Relaxed structures: Pnma Bi2S3(100) on P4mm BaTiO3(110)

1 cell of Bi2S3(100) on 2 of BaTiO3(110), with [010] along [001]; the film is strained by +1.3% and +1.3% in the plane and −0.7% along its normal. The learned potential PET-MAD placed the film on the substrate, for up to three pairs of terminations. DFT then relaxed up to 6 Å on each side of the interface, with the rest of the substrate held and the rest of the film rigid, and the same atoms of each slab alone.

The strained slab of Pnma Bi2S3(100) alone (16 Bi and 24 S atoms), relaxed in r2SCAN+rVV10:
40
Lattice="4.0379 0 0 0 11.2463 0 0 0 35.84" pbc="T T F"
S 2.011 9.714 6.996
Bi 4.029 8.083 7.715
S 4.029 1.394 7.947
S 2.01 6.107 8.873
Bi 2.01 0.193 9.146
Bi 4.03 3.963 9.672
S 4.03 9.017 10.071
S 2.011 2.622 10.822
Bi 2.008 7.23 11.228
S 4.03 5.434 11.878
S 2.024 11.046 12.681
Bi 0.004 1.571 13.295
S 0.006 8.212 13.731
S 2.026 3.362 14.524
Bi 2.023 9.517 14.912
Bi 0.005 5.59 15.269
S 0.007 0.485 15.658
S 2.026 6.886 16.457
Bi 2.028 2.283 16.892
S 0.006 4.056 17.501
S 2.024 9.685 18.332
Bi 0.005 7.915 18.948
S 0.003 1.272 19.378
S 2.022 6.122 20.181
Bi 2.024 11.215 20.563
Bi 0.005 3.896 20.924
S 0.003 8.998 21.314
S 2.022 2.596 22.107
Bi 2.02 7.204 22.544
S 0.003 5.428 23.154
S 2.03 11.066 23.976
Bi 0.01 1.61 24.62
S 0.009 8.239 25.028
S 2.029 3.384 25.786
Bi 2.028 9.585 26.186
Bi 0.008 5.812 26.704
S 0.01 0.47 26.965
S 2.026 6.998 27.907
Bi 2.032 2.437 28.139
S 0.012 4.061 28.858
